Relaxed point defects in NaAlSiTeSSe2 (P1)

Each is one defect in a periodic cell, named by the atoms that it adds and removes. Nearby atoms may have rearranged, and its site needn't be the most stable one. Unless it was free, the lattice is the bulk crystal's, which may come from another functional.

One S vacancy (Al7Na7S6Se14Si7Te7, charge -2), relaxed in r2SCAN+rVV10:
48
Lattice="3.6935 8.9914 4.7755 -9.8021 2.8629 4.6148 -2.13 -7.9198 9.2382" pbc="T T T"
Si -1.132 -1.052 3.732
Si -0.342 5.45 3.741
Te -7.054 1.555 3.882
Te -0.445 1.354 3.955
S -0.387 -1.932 5.549
Na -9.129 3.714 5.474
S 0.344 4.617 5.601
Na -2.349 3.369 5.897
Al -4.901 6.175 5.902
Na -2.924 -3.296 5.967
Al -6.168 0.373 6.015
Al 0.337 0.125 6.148
Al 1.07 6.692 6.158
Se -3.83 0.722 6.454
Se -2.675 7.31 6.581
Se -1.622 -5.172 7.874
Se -5.977 7.444 7.994
Se -6.961 1.282 8.085
Se -0.495 1.063 8.182
Se 0.312 7.593 8.247
Si -4.72 1.646 8.355
Si -3.833 8.053 8.361
Te -4.807 -2.484 8.514
Te -3.97 4.04 8.542
S -4.761 -5.757 10.138
S -4.063 0.767 10.192
S -3.128 7.274 10.262
Na -6.828 -0.637 10.536
Na -5.721 5.974 10.543
Al -3.96 -3.694 10.669
Al -3.251 2.808 10.74
Na 0.392 -1.176 10.882
Se -1.623 -3.466 11.102
Se -0.927 3.133 11.162
Se -7.151 3.334 11.204
Se -6.396 9.911 11.181
Se -8.048 -3.253 11.396
Se -4.731 -2.758 12.736
Se -4.019 3.754 12.817
Te -1.728 -0.068 13.138
Si -1.768 4.087 13.057
Si -8.053 4.31 13.075
Te -8.091 0.069 13.244
Te -7.294 6.706 13.179
Si -9.021 -2.365 13.462
S -7.332 3.529 14.919
Na -3.757 2.084 15.292
Al -6.612 5.627 15.511

One S vacancy (Al7Na7S6Se14Si7Te7, charge -1, atomic moments summing to 0.4 μB), relaxed in r2SCAN+rVV10:
48
Lattice="3.6935 8.9914 4.7755 -9.8021 2.8629 4.6148 -2.13 -7.9198 9.2382" pbc="T T T"
Si -1.167 -1.057 3.736
Si -0.378 5.432 3.791
Te -0.445 1.338 3.916
Te -6.982 1.557 3.878
Na -9.228 3.548 5.468
S -0.417 -1.911 5.559
S 0.368 4.594 5.625
Al -5.097 6.595 5.883
Na -2.895 -3.32 6.015
Al -6.148 0.338 6.026
Na -2.136 3.205 6.031
Al 0.341 0.145 6.124
Al 1.056 6.677 6.18
Se -3.81 0.658 6.472
Se -2.798 7.269 6.544
Se -1.475 -5.262 7.987
Se -6.053 7.588 7.981
Se -6.943 1.234 8.101
Se -0.482 1.087 8.171
Se 0.279 7.569 8.264
Si -4.7 1.595 8.364
Si -3.862 8.095 8.366
Te -4.777 -2.508 8.53
Te -3.986 4.004 8.498
S -4.763 -5.785 10.138
S -4.002 0.76 10.206
S -3.177 7.263 10.236
Na -6.712 -0.656 10.508
Na -5.739 5.968 10.535
Al -3.993 -3.723 10.712
Al -3.211 2.82 10.713
Na 0.2 -1.009 10.772
Se -1.657 -3.434 11.129
Se -0.887 3.128 11.177
Se -7.147 3.388 11.172
Se -6.413 9.868 11.208
Se -7.986 -3.223 11.364
Se -4.762 -2.842 12.806
Se -4.01 3.765 12.777
Te -8.142 0.206 13.132
Si -1.76 4.078 13.064
Si -8.034 4.331 13.068
Te -1.803 -0.075 13.186
Te -7.275 6.719 13.228
Si -8.912 -2.276 13.365
S -7.311 3.506 14.904
Na -3.732 2.013 15.228
Al -6.565 5.58 15.508

One Se vacancy (Al7Na7S7Se13Si7Te7, charge -2), loosely relaxed in r2SCAN+rVV10:
48
Lattice="3.6935 8.9914 4.7755 -9.8021 2.8629 4.6148 -2.13 -7.9198 9.2382" pbc="T T T"
Si -1.199 -1.052 3.688
Si -0.488 5.456 3.785
Te -0.462 1.345 3.935
Te -6.906 1.77 3.946
S -0.499 -1.938 5.539
S 0.192 4.64 5.643
S -6.203 4.702 5.647
Na -3.186 -3.107 5.822
Na -2.442 3.154 5.81
Na -8.694 3.468 5.809
Al -6.137 0.286 5.862
Al 0.27 0.103 6.137
Al 1.039 6.691 6.12
Se -3.778 0.56 6.474
Al -4.984 6.526 6.451
Si -3.597 7.995 7.952
Se -1.296 -5.229 8.071
Se -6.929 1.073 8.053
Se -0.532 0.953 8.228
Se 0.217 7.66 8.157
Se -6.033 7.894 8.222
Si -4.703 1.507 8.341
Te -4.05 3.98 8.409
Te -4.797 -2.503 8.514
S -2.964 7.187 9.989
S -4.802 -5.785 10.094
S -3.965 0.74 10.219
Na -5.562 6.159 10.542
Na -6.596 -0.464 10.597
Al -3.239 2.851 10.64
Al -4.018 -3.731 10.674
Na 0.281 -1.068 10.955
Se -7.987 -3.062 11.113
Se -0.907 3.187 11.147
Se -1.7 -3.407 11.154
Se -7.213 3.348 11.174
Se -6.435 9.851 11.171
Se -4.852 -2.847 12.745
Se -4.048 3.75 12.732
Si -1.815 4.098 13.039
Si -8.816 -2.189 13.101
Si -8.101 4.272 13.078
Te -1.969 -0.037 13.206
Te -7.434 6.699 13.199
Te -7.825 0.094 13.411
S -7.333 3.524 14.932
Al -6.604 5.61 15.449
Na -3.652 1.855 15.564

One Se vacancy (Al7Na7S7Se13Si7Te7, charge -1, atomic moments summing to 0.4 μB), relaxed in r2SCAN+rVV10:
48
Lattice="3.6935 8.9914 4.7755 -9.8021 2.8629 4.6148 -2.13 -7.9198 9.2382" pbc="T T T"
Si -1.187 -1.039 3.694
Te -6.915 1.61 3.82
Si -0.472 5.46 3.792
Te -0.443 1.353 3.909
S -0.494 -1.923 5.535
S -6.072 4.673 5.616
S 0.19 4.635 5.656
Na -3.158 -3.153 5.831
Na -2.398 3.177 5.809
Na -8.629 3.445 5.803
Al -6.118 0.283 5.877
Al 0.276 0.128 6.122
Al 1.053 6.674 6.127
Se -3.782 0.614 6.43
Al -5.135 6.648 6.431
Se -6.932 1.181 7.987
Si -3.815 8.01 8.109
Se -0.541 0.974 8.209
Se 0.238 7.642 8.173
Si -4.699 1.581 8.292
Se -6.197 7.796 8.31
Te -4.793 -2.482 8.5
Te -4.001 4.011 8.455
S -3.05 7.197 10.045
S -4.74 -5.765 10.088
S -3.994 0.778 10.16
Na -6.615 -0.456 10.537
Al -4.003 -3.699 10.671
Al -3.218 2.847 10.674
Na -5.595 6.051 10.659
Na 0.189 -1.017 10.927
Se -7.964 -3.098 11.103
Se -1.688 -3.4 11.156
Se -0.89 3.181 11.152
Se -7.204 3.337 11.186
Se -6.429 9.849 11.188
Se -4.842 -2.807 12.737
Se -11.065 -2.449 12.727
Se -4.028 3.726 12.767
Si -1.788 4.105 13.043
Si -8.788 -2.231 13.075
Si -8.11 4.274 13.074
Te -1.941 -0.039 13.207
Te -7.427 6.698 13.232
Te -7.891 0.098 13.41
S -7.349 3.496 14.923
Na -3.505 1.886 15.479
Al -6.596 5.571 15.453

One Te vacancy (Al7Na7S7Se14Si7Te6, charge +2), loosely relaxed in r2SCAN+rVV10:
48
Lattice="3.6935 8.9914 4.7755 -9.8021 2.8629 4.6148 -2.13 -7.9198 9.2382" pbc="T T T"
Si -1.19 -0.98 3.687
Si -0.431 5.616 3.779
Te -0.466 1.428 3.862
S -0.485 -1.851 5.51
S 0.33 4.719 5.566
S -6.031 4.828 5.606
Na -2.924 -3.34 5.681
Na -8.623 3.53 5.936
Al 0.29 0.197 6.041
Na -2.086 3.277 5.973
Al -5.353 6.927 6.04
Al 1.065 6.78 6.147
Se -3.932 0.711 6.346
Se -2.935 7.255 6.543
Al -5.827 -0.566 6.896
Se -0.54 1.229 8.038
Se 0.25 7.663 8.216
Se -6.937 0.987 8.281
Si -4.708 1.598 8.321
Se -6.078 7.731 8.262
Te -4.494 -2.471 8.354
Te -3.978 3.999 8.448
Si -3.933 7.346 8.489
S -4.729 -5.638 10.056
S -3.831 0.799 10.117
S -3.104 6.88 10.335
Na -0.518 -0.493 10.403
Na -5.871 5.748 10.628
Al -3.132 2.875 10.665
Al -3.976 -3.642 10.755
Na -6.29 -0.563 10.854
Se -1.667 -3.22 11.111
Se -0.81 3.174 11.104
Se -7.974 -3.358 11.171
Se -7.188 3.241 11.187
Se -6.407 9.926 11.188
Se -11.14 -2.69 12.713
Se -3.956 3.883 12.688
Se -4.824 -2.706 12.757
Si -8.904 -2.307 12.986
Si -1.707 4.146 12.955
Si -8.08 4.296 13.02
Te -8.305 0.156 13.145
Te -1.925 0.104 13.249
Te -7.271 6.674 13.213
S -7.463 3.391 14.867
Na -3.688 2.23 15.243
Al -6.613 5.416 15.416

One Te vacancy (Al7Na7S7Se14Si7Te6, charge +1, atomic moments summing to 0.5 μB), relaxed in r2SCAN+rVV10:
48
Lattice="3.6935 8.9914 4.7755 -9.8021 2.8629 4.6148 -2.13 -7.9198 9.2382" pbc="T T T"
Si -1.207 -0.968 3.673
Si -0.416 5.581 3.779
Te -0.502 1.44 3.872
S -0.521 -1.836 5.507
S 0.326 4.707 5.586
S -6.027 4.902 5.588
Na -3.056 -3.256 5.651
Al 0.265 0.208 6.047
Na -2.176 3.363 6.015
Na -8.564 3.559 5.977
Al -5.304 7.016 6.036
Al 1.072 6.777 6.124
Se -3.89 0.663 6.386
Se -2.893 7.299 6.433
Al -5.824 -0.569 6.891
Se -0.566 1.224 8.05
Se 0.237 7.692 8.171
Se -5.926 7.791 8.25
Se -6.924 0.926 8.331
Te -4.489 -2.479 8.418
Si -4.693 1.548 8.356
Te -4.136 4.074 8.431
Si -3.843 6.914 8.449
S -4.746 -5.678 10.048
S -3.783 0.818 10.17
Na -0.491 -0.554 10.401
S -2.988 6.836 10.391
Al -3.185 2.96 10.627
Na -5.868 5.874 10.63
Al -3.943 -3.695 10.746
Na -6.204 -0.583 10.883
Se -1.636 -3.288 11.136
Se -0.853 3.217 11.091
Se -7.996 -3.356 11.164
Se -7.213 3.312 11.172
Se -6.403 9.939 11.187
Se -11.148 -2.686 12.726
Se -4.804 -2.749 12.739
Se -3.977 3.874 12.714
Si -8.909 -2.276 12.973
Si -1.73 4.156 12.97
Si -8.11 4.323 13.022
Te -8.298 0.182 13.095
Te -1.884 0.071 13.203
Te -7.319 6.705 13.24
S -7.48 3.406 14.856
Na -3.738 2.123 15.22
Al -6.633 5.427 15.427

One Al vacancy (Al6Na7S7Se14Si7Te7, charge -3), relaxed in r2SCAN+rVV10:
48
Lattice="3.6935 8.9914 4.7755 -9.8021 2.8629 4.6148 -2.13 -7.9198 9.2382" pbc="T T T"
Si -1.19 -1.017 3.689
Si -0.346 5.513 3.691
Te -0.473 1.367 3.929
Te -6.962 1.464 3.851
S -0.512 -1.908 5.525
S -6.211 4.618 5.568
S 0.138 4.672 5.587
Na -3.021 -3.257 5.82
Na -8.629 3.4 5.833
Na -3.5 4.552 5.789
Al -6.079 0.321 5.987
Al 0.248 0.13 6.135
Al 1.08 6.658 6.099
Se -3.777 0.836 6.448
Se -2.877 7.264 6.521
Se -1.328 -5.411 8.057
Se -6.924 1.163 8.101
Se 0.251 7.651 8.125
Se -0.562 0.992 8.212
Te -4.708 -2.526 8.397
Si -4.698 1.621 8.374
Si -3.895 7.97 8.364
Se -6.08 7.571 8.513
Te -4.105 4.028 8.713
S -4.698 -5.743 10.125
S -3.952 0.703 10.17
S -2.965 7.211 10.239
Na -6.585 -0.665 10.498
Al -3.87 -3.683 10.583
Al -3.192 2.743 10.759
Na -5.529 6.044 10.84
Se -1.575 -3.486 11.121
Se -7.981 -3.265 11.109
Se -0.868 3.123 11.166
Se -7.225 3.365 11.18
Se -6.408 9.796 11.238
Se -4.724 -2.528 12.477
Se -3.976 3.631 12.856
Te -8.11 0.098 12.991
Si -8.811 -2.253 13.091
Te -1.577 -0.067 13.059
Si -1.74 4.059 13.057
Si -8.142 4.236 13.079
Te -7.44 6.66 13.24
S -7.346 3.439 14.891
Na -3.499 1.749 15.422
Al -6.592 5.497 15.456
Na -9.051 1.298 15.618

One Al vacancy (Al6Na7S7Se14Si7Te7, charge -2, atomic moments summing to 0.6 μB), loosely relaxed in r2SCAN+rVV10:
48
Lattice="3.6935 8.9914 4.7755 -9.8021 2.8629 4.6148 -2.13 -7.9198 9.2382" pbc="T T T"
Si -1.21 -0.999 3.728
Si -0.363 5.512 3.69
Te -0.51 1.389 3.995
S -6.041 4.358 5.548
S -0.573 -1.899 5.579
S 0.093 4.697 5.613
Na -3.164 -3.228 5.696
Na -3.266 4.324 5.784
Al -6.104 0.298 5.932
Na -8.633 3.5 5.866
Al 1.092 6.671 6.096
Al 0.215 0.141 6.182
Se -3.195 7.34 6.318
Se -3.799 0.805 6.406
Se -6.936 1.106 8.069
Se 0.23 7.666 8.121
Se -0.533 0.884 8.328
Si -4.714 1.59 8.336
Si -4.072 8.046 8.312
Te -4.707 -2.535 8.363
Se -6.243 7.656 8.496
Te -3.332 10.474 8.603
Te -4.132 4.011 8.674
S -4.655 -5.766 10.085
S -3.938 0.697 10.137
S -3.014 7.207 10.065
Al -3.853 -3.696 10.541
Na -6.518 -0.558 10.58
Al -3.18 2.744 10.724
Na -5.574 6.011 10.756
Se -1.565 -3.478 11.122
Se -7.894 -3.18 11.081
Se -0.85 3.113 11.138
Se -7.241 3.279 11.229
Se -6.413 9.839 11.277
Se -4.728 -2.576 12.454
Se -10.938 -2.415 12.722
Se -3.962 3.633 12.823
Si -1.722 4.049 13.029
Te -1.657 -0.043 13.089
Si -8.114 4.212 13.125
Si -8.632 -2.387 13.167
Te -7.432 6.65 13.235
Te -7.716 -0.045 13.424
S -7.286 3.483 14.956
Na -3.546 1.79 15.382
Al -6.526 5.568 15.464
Na -9.275 1.554 15.644

One Si vacancy (Al7Na7S7Se14Si6Te7, charge -4), relaxed in r2SCAN+rVV10:
48
Lattice="3.6935 8.9914 4.7755 -9.8021 2.8629 4.6148 -2.13 -7.9198 9.2382" pbc="T T T"
Si -1.052 -1.039 3.744
Si -0.327 5.391 3.833
Te -0.363 1.361 3.952
Te -6.505 1.625 3.995
Na -3.99 3.032 5.056
S -0.395 -1.89 5.588
S 0.4 4.657 5.712
S -5.902 5.048 5.751
Al -6.095 0.035 5.946
Na -8.147 3.293 6.003
Al 1.176 6.742 6.085
Al 0.355 0.161 6.166
Se -2.638 6.948 6.415
Al -4.923 7.126 6.407
Se -3.704 0.532 6.622
Se -6.891 1.133 8.099
Se 0.394 7.76 8.118
Se -6.129 8.118 8.078
Se -0.462 0.984 8.271
Si -4.677 1.519 8.403
Te -4.589 -2.583 8.563
Te -4.142 3.969 8.666
Na -1.535 5.719 8.809
S -4.692 -5.877 10.121
S -3.992 0.732 10.294
Na -6.495 -0.683 10.441
Na -5.673 6.717 10.462
Al -3.856 -3.833 10.69
S -2.998 6.947 10.72
Na 0.213 -1.056 10.78
Al -3.303 2.816 10.851
Se -1.555 -3.538 11.224
Se -7.924 -3.131 11.191
Se -0.962 3.179 11.162
Se -7.145 3.519 11.213
Se -6.301 9.875 11.212
Se -4.695 -2.872 12.717
Se -10.979 -2.561 12.893
Se -4.001 3.672 12.971
Si -8.723 -2.136 13.124
Te -1.766 -0.095 13.099
Si -1.741 4.074 13.125
Si -8.042 4.347 13.143
Te -7.903 0.216 13.16
Te -7.444 6.769 13.412
S -7.272 3.5 14.959
Na -3.757 1.649 15.389
Al -6.568 5.563 15.567

One Si vacancy (Al7Na7S7Se14Si6Te7, charge -3, atomic moments summing to 0.6 μB), relaxed in r2SCAN+rVV10:
48
Lattice="3.6935 8.9914 4.7755 -9.8021 2.8629 4.6148 -2.13 -7.9198 9.2382" pbc="T T T"
Si -1.125 -0.997 3.819
Si -0.246 5.42 3.829
Te -0.429 1.4 3.996
Na -4.102 3.056 4.777
S -0.484 -1.838 5.666
S 0.516 4.668 5.683
S -5.895 5.018 5.785
Al -6.251 -0.038 6.06
Na -8.255 3.337 6.076
Al 1.142 6.794 6.125
Al 0.323 0.202 6.204
Al -4.778 7.078 6.291
Se -2.515 6.87 6.393
Se -3.892 0.677 6.467
Se -5.793 8.297 8.024
Se 0.323 7.798 8.145
Se -6.97 1.136 8.153
Se -0.463 1.029 8.315
Si -4.749 1.586 8.372
Te -4.496 -2.581 8.513
Te -4.212 4.014 8.703
Te -3.309 10.307 8.739
Na -1.543 5.69 8.914
S -4.616 -5.853 10.104
S -3.958 0.737 10.192
Na -6.383 -0.807 10.446
Na -5.795 6.737 10.489
Al -3.73 -3.82 10.638
Na 0.228 -1.018 10.729
Al -3.3 2.813 10.838
S -3.106 6.871 10.807
Se -0.953 3.19 11.123
Se -1.428 -3.507 11.237
Se -7.164 3.519 11.227
Se -7.87 -3.289 11.292
Se -6.35 9.912 11.304
Se -4.603 -2.853 12.652
Se -10.953 -2.563 12.9
Se -3.951 3.646 12.99
Si -8.707 -2.172 13.137
Te -1.707 -0.065 13.092
Te -7.839 0.166 13.137
Si -1.694 4.078 13.1
Si -8.034 4.37 13.153
Te -7.376 6.777 13.462
S -7.259 3.483 14.951
Na -3.744 1.632 15.343
Al -6.53 5.52 15.588

One interstitial S atom (Al7Na7S8Se14Si7Te7, charge -2), relaxed in r2SCAN+rVV10:
50
Lattice="3.6935 8.9914 4.7755 -9.8021 2.8629 4.6148 -2.13 -7.9198 9.2382" pbc="T T T"
Si -1.187 -1.16 3.764
Te -0.554 1.269 3.775
Te -6.9 1.492 3.791
Si -0.31 5.414 3.821
S 0.342 4.473 5.646
S -6.047 4.755 5.621
S -0.512 -1.877 5.653
Al 0.238 0.234 6.038
Al -5.965 0.348 5.953
Na -8.393 3.233 6.096
Al -5.297 6.825 6.14
Se -3.665 0.893 6.159
Na -2.353 3.632 6.17
Al 1.197 6.505 6.181
Se -2.957 7.125 6.519
Se -6.689 1.104 8.092
Se -0.546 1.215 8.071
Se -1.396 -5.656 8.172
Si -4.406 1.523 8.241
Se 0.289 7.406 8.211
Se -6.048 7.688 8.242
Si -3.793 8.046 8.422
Te -4.39 -2.449 8.451
Te -4.012 3.89 8.836
S -3.414 0.476 9.749
S -4.982 -5.644 10.14
S -2.968 7.249 10.224
Na -0.515 -0.744 10.321
Na 0.489 5.452 10.553
Al -3.919 -3.746 10.674
Na -5.575 6.009 10.705
Na -5.901 -0.511 10.873
Se -7.253 3.444 11.058
Se -1.586 -3.51 11.188
Se -8.032 -3.175 11.158
Al -3.599 2.44 11.207
Se -1.128 2.982 11.322
Se -6.297 9.694 11.342
S -4.842 1.267 12.553
Se -4.701 -2.812 12.749
Se -4.006 4.556 12.745
Si -8.969 -2.305 13.049
Si -8.099 4.306 12.978
Si -1.808 4.291 13.031
Te -8.308 0.099 13.223
Te -1.597 -0.172 13.271
Te -7.368 6.682 13.305
Na -4.171 2.411 14.831
S -7.46 3.39 14.821
Al -6.642 5.402 15.464

One interstitial S atom (Al7Na7S8Se14Si7Te7, charge -1, atomic moments summing to 0.6 μB), relaxed in r2SCAN+rVV10:
50
Lattice="3.6935 8.9914 4.7755 -9.8021 2.8629 4.6148 -2.13 -7.9198 9.2382" pbc="T T T"
Si -1.227 -1.129 3.741
Te -0.59 1.304 3.813
Si -0.293 5.42 3.776
Te -6.976 1.487 3.873
S -0.56 -1.885 5.624
S 0.34 4.486 5.608
S -6.023 4.742 5.609
Na -3.159 -3.413 5.77
Al 0.202 0.21 6.045
Al -6.045 0.289 6.005
Na -2.329 3.464 6.016
Na -8.484 3.34 6.062
Al -5.296 6.816 6.141
Se -3.719 0.765 6.217
Al 1.18 6.521 6.158
Se -2.965 7.16 6.535
Se -6.738 1.082 8.146
Se -0.561 1.196 8.083
Se 0.247 7.449 8.162
Se -6.091 7.648 8.235
Si -4.469 1.458 8.256
Te -4.526 -2.468 8.45
Si -3.849 8.04 8.443
Te -3.949 3.84 8.771
S -3.489 0.394 9.817
S -4.916 -5.682 10.138
Na -0.535 -0.834 10.243
S -3.048 7.2 10.24
Na -5.665 5.917 10.634
Al -3.965 -3.712 10.666
Al -3.331 2.421 10.965
Se -1.623 -3.525 11.132
Se -8.007 -3.214 11.147
Na -5.946 -0.252 11.071
Se -7.282 3.384 11.064
Se -1.007 3.029 11.312
Se -6.326 9.734 11.328
S -4.583 1.755 12.639
Se -4.706 -2.722 12.727
Se -11.166 -2.759 12.76
Se -4.04 4.515 12.805
Si -8.931 -2.328 13.027
Si -8.107 4.288 12.991
Si -1.815 4.235 13.053
Te -1.534 -0.183 13.197
Te -8.283 0.097 13.217
Te -7.368 6.667 13.277
S -7.456 3.377 14.822
Na -3.866 2.313 15.184
Al -6.624 5.394 15.444

One interstitial Se atom (Al7Na7S7Se15Si7Te7, charge -2), loosely relaxed in r2SCAN+rVV10:
50
Lattice="3.6935 8.9914 4.7755 -9.8021 2.8629 4.6148 -2.13 -7.9198 9.2382" pbc="T T T"
Si -1.041 -1.173 3.81
Si -0.285 5.436 3.827
Te -6.714 1.612 3.855
Te -0.487 1.242 4.15
Na -3.435 2.471 4.565
S 0.566 4.608 5.593
S -5.81 4.747 5.569
Al 1.246 6.689 6.116
Al -5.98 0.466 6.169
Na -8.36 3.557 6.208
Al -5.074 6.786 6.182
Al 0.193 -0.06 6.351
Se -3.722 0.301 6.571
Se -2.814 7.141 6.822
Te -2.239 3.421 7.131
Se -6.556 1.92 7.938
Se -6.043 7.852 8.119
Si -4.143 2.159 8.183
Se 0.394 7.54 8.187
Se -0.611 0.435 8.541
Te -4.896 -2.445 8.626
Si -3.829 8.231 8.559
Te 1.906 3.706 8.924
Na -1.656 5.433 9.336
Se -4.561 4.438 9.477
S -3.888 1.034 10.063
Na -6.575 0.015 10.245
S -10.096 0.737 10.178
S -4.721 -5.713 10.321
S -3.347 7.497 10.507
Al -3.982 -3.606 10.735
Na 0.126 -1.132 10.84
Na -6.273 6.259 10.814
Al -3.547 3.033 11.009
Se -8.07 -3.088 11.074
Se -1.623 -3.488 11.17
Se -6.247 9.815 11.274
Se -7.319 3.343 11.403
Se -1.151 3.284 11.367
Se -4.678 -2.7 12.831
Se -11.056 -2.637 12.964
Si -8.801 -2.258 13.054
Te -1.729 -0.05 13.172
Te -7.942 0.091 13.242
Se -4.155 3.614 13.27
Si -8.286 4.07 13.335
Si -1.924 4.135 13.318
S -7.39 3.361 15.153
Na -3.452 1.665 15.339
Al -6.726 5.484 15.595

One interstitial Se atom (Al7Na7S7Se15Si7Te7, charge -1, atomic moments summing to 0.6 μB), relaxed in r2SCAN+rVV10:
50
Lattice="3.6935 8.9914 4.7755 -9.8021 2.8629 4.6148 -2.13 -7.9198 9.2382" pbc="T T T"
Si -1.04 -1.125 3.807
Te -6.668 1.606 3.829
Si -0.305 5.422 3.848
Te -0.455 1.303 4.093
Na -3.432 2.531 4.588
S -0.288 -2.047 5.57
S -5.835 4.791 5.557
S 0.48 4.605 5.66
Al -5.953 0.433 6.096
Al 1.231 6.684 6.125
Na -8.359 3.544 6.153
Al -5.091 6.834 6.151
Al 0.27 0.024 6.292
Se -3.654 0.177 6.514
Se -2.804 7.121 6.777
Te -2.694 3.539 7.443
Se -6.53 1.763 7.965
Se -6.017 7.911 8.101
Si -4.197 1.7 8.19
Se 0.395 7.585 8.188
Se -0.603 0.634 8.425
Si -3.792 8.211 8.531
Te -4.89 -2.538 8.603
Te 1.945 3.818 8.928
Se -4.555 4.521 9.555
Na -1.292 5.479 9.606
S -3.921 0.894 10.165
S -4.701 -5.767 10.316
Na -6.639 -0.259 10.265
S -3.28 7.469 10.469
Al -3.959 -3.661 10.733
Na 0.043 -1.041 10.746
Na -6.294 6.441 10.785
Al -3.554 2.983 10.988
Se -8.078 -3.064 11.071
Se -1.61 -3.482 11.194
Se -6.256 9.846 11.272
Se -1.16 3.167 11.362
Se -7.261 3.443 11.378
Se -4.696 -2.727 12.815
Se -11.074 -2.604 12.965
Si -8.824 -2.211 13.043
Te -1.725 -0.079 13.179
Te -7.973 0.149 13.224
Se -4.155 3.543 13.26
Si -1.925 4.047 13.314
Si -8.252 4.197 13.288
S -7.421 3.435 15.112
Na -3.417 1.627 15.337
Al -6.739 5.538 15.597

One interstitial Te atom (Al7Na7S7Se14Si7Te8, charge -2), loosely relaxed in r2SCAN+rVV10:
50
Lattice="3.6935 8.9914 4.7755 -9.8021 2.8629 4.6148 -2.13 -7.9198 9.2382" pbc="T T T"
Si -1.193 -1.011 3.734
Te -0.487 1.387 3.806
Si -0.463 5.413 3.884
S -6.094 4.842 5.542
S -0.411 -1.783 5.591
S 0.315 4.534 5.691
Na -8.642 3.525 5.765
Al -6.069 0.534 5.904
Al 0.436 0.314 5.994
Na -2.232 3.071 6.104
Al -5.338 6.868 6.167
Al 1.023 6.597 6.272
Na -3.142 -2.652 6.358
Se -3 7.048 6.647
Se -3.851 0.482 6.709
Se -7.054 1.743 7.643
Se -0.455 1.35 7.932
Se -1.363 -5.246 8.117
Se -6.136 7.758 8.249
Se 0.259 7.561 8.342
Si -3.885 8.129 8.447
Te -3.139 10.542 8.379
Si -4.912 1.366 8.661
Te -3.886 3.724 8.691
Te -5.144 -2.505 8.761
Na -8.111 -0.653 9.078
S -4.657 -5.824 10.148
S -2.58 0.372 10.117
S -3.167 7.411 10.321
Na -0.184 -0.693 10.577
Na -5.478 5.734 10.582
Te -5.794 0.321 10.728
Al -2.679 2.442 10.662
Al -4.12 -3.719 10.816
Se -8.076 -3.069 11.099
Se -1.762 -3.38 11.186
Se -7.079 3.403 11.173
Se -0.551 3.443 11.18
Se -6.446 9.875 11.24
Se -3.812 3.361 12.656
Si -8.047 4.489 12.918
Se -4.83 -2.971 12.978
Si -8.9 -2.106 12.994
Si -1.675 4.042 13.07
Te -7.296 6.868 13.214
Te -8.202 0.276 13.301
Te -1.838 -0.124 13.358
S -7.461 3.612 14.804
Na -3.573 1.748 15.123
Al -6.716 5.635 15.454

One interstitial Te atom (Al7Na7S7Se14Si7Te8, charge -1, atomic moments summing to 0.6 μB), relaxed in r2SCAN+rVV10:
50
Lattice="3.6935 8.9914 4.7755 -9.8021 2.8629 4.6148 -2.13 -7.9198 9.2382" pbc="T T T"
Si -1.213 -1.033 3.743
Te -6.874 1.585 3.662
Te -0.559 1.379 3.864
Si -0.448 5.417 3.873
S -6.096 4.851 5.546
S -0.41 -1.829 5.588
S 0.301 4.522 5.684
Na -8.72 3.566 5.771
Al -6.16 0.54 5.939
Al 0.369 0.28 6.031
Na -2.257 3.133 6.092
Al -5.325 6.884 6.141
Na -3.054 -2.857 6.255
Al 1.013 6.58 6.281
Se -3.921 0.577 6.693
Se -2.997 7.096 6.652
Se -7.154 1.725 7.736
Se -0.455 1.288 8.024
Se -1.332 -5.27 8.073
Se -6.164 7.797 8.195
Se 0.24 7.533 8.354
Si -3.918 8.164 8.445
Si -4.972 1.552 8.54
Te -5.034 -2.526 8.662
Te -3.886 3.845 8.688
Na -7.965 -0.743 9.234
S -2.663 0.403 10.091
S -4.654 -5.82 10.157
S -3.23 7.426 10.329
Na -5.604 5.832 10.536
Na -0.19 -0.75 10.603
Te -5.404 0.406 10.716
Al -2.759 2.514 10.68
Al -4.09 -3.71 10.786
Se -8.017 -3.105 11.094
Se -7.129 3.423 11.122
Se -1.738 -3.389 11.181
Se -0.566 3.33 11.193
Se -6.462 9.867 11.247
Se -3.82 3.396 12.691
Se -4.822 -2.915 12.923
Si -8.874 -2.124 12.976
Si -8.029 4.423 12.955
Si -1.661 4.017 13.073
Te -8.168 0.254 13.239
Te -7.281 6.805 13.204
Te -1.825 -0.117 13.369
S -7.403 3.543 14.814
Na -3.556 1.755 15.206
Al -6.655 5.575 15.438

One interstitial Al atom (Al8Na7S7Se14Si7Te7, charge +3), loosely relaxed in r2SCAN+rVV10:
50
Lattice="3.6935 8.9914 4.7755 -9.8021 2.8629 4.6148 -2.13 -7.9198 9.2382" pbc="T T T"
Si -1.415 -0.899 3.807
Si -0.408 5.671 3.853
Te -6.846 1.494 3.994
Te -0.556 1.46 3.968
Na -3.053 3.651 5.509
S -5.942 4.71 5.583
S -0.824 -1.772 5.794
S 0.089 4.802 5.755
Na -8.584 3.366 6.01
Al -6.097 0.212 6.123
Al 0.315 0.269 6.072
Al -5.299 6.805 6.188
Al 1.018 6.816 6.225
Se -3.707 0.816 6.5
Se -2.958 7.222 6.551
Al -2.217 -0.92 7.425
Se -6.846 1.13 8.204
Se 0.072 7.887 8.184
Se -0.644 0.888 8.262
Se -6.052 7.667 8.317
Te -4.319 -2.289 8.435
Si -4.658 1.672 8.509
Si -3.807 8.075 8.49
Te -4.034 4.069 8.604
Na -0.93 5.166 8.733
S -4.568 -5.562 10.053
S -3.804 0.835 10.267
S -3.025 7.141 10.288
Al -3.755 -3.568 10.71
Al -3.036 2.928 10.761
Na -5.642 5.921 10.809
Na -6.379 -0.427 10.883
Se -8.004 -3.165 11.059
Se -0.676 3.229 11.061
Na 0.348 -0.956 11.248
Se -7.196 3.125 11.214
Se -1.505 -3.344 11.357
Se -6.493 9.773 11.562
Se -4.77 -2.471 12.568
Se -11.12 -2.773 12.809
Se -3.725 4.068 12.754
Si -1.449 4.212 12.937
Si -8.886 -2.347 13.009
Si -8.003 4.013 13.149
Te -7.592 6.472 13.242
Te -8.333 0.087 13.29
Te -1.727 0.129 13.262
S -7.177 3.239 14.932
Na -3.604 2.175 15.238
Al -6.643 5.417 15.479
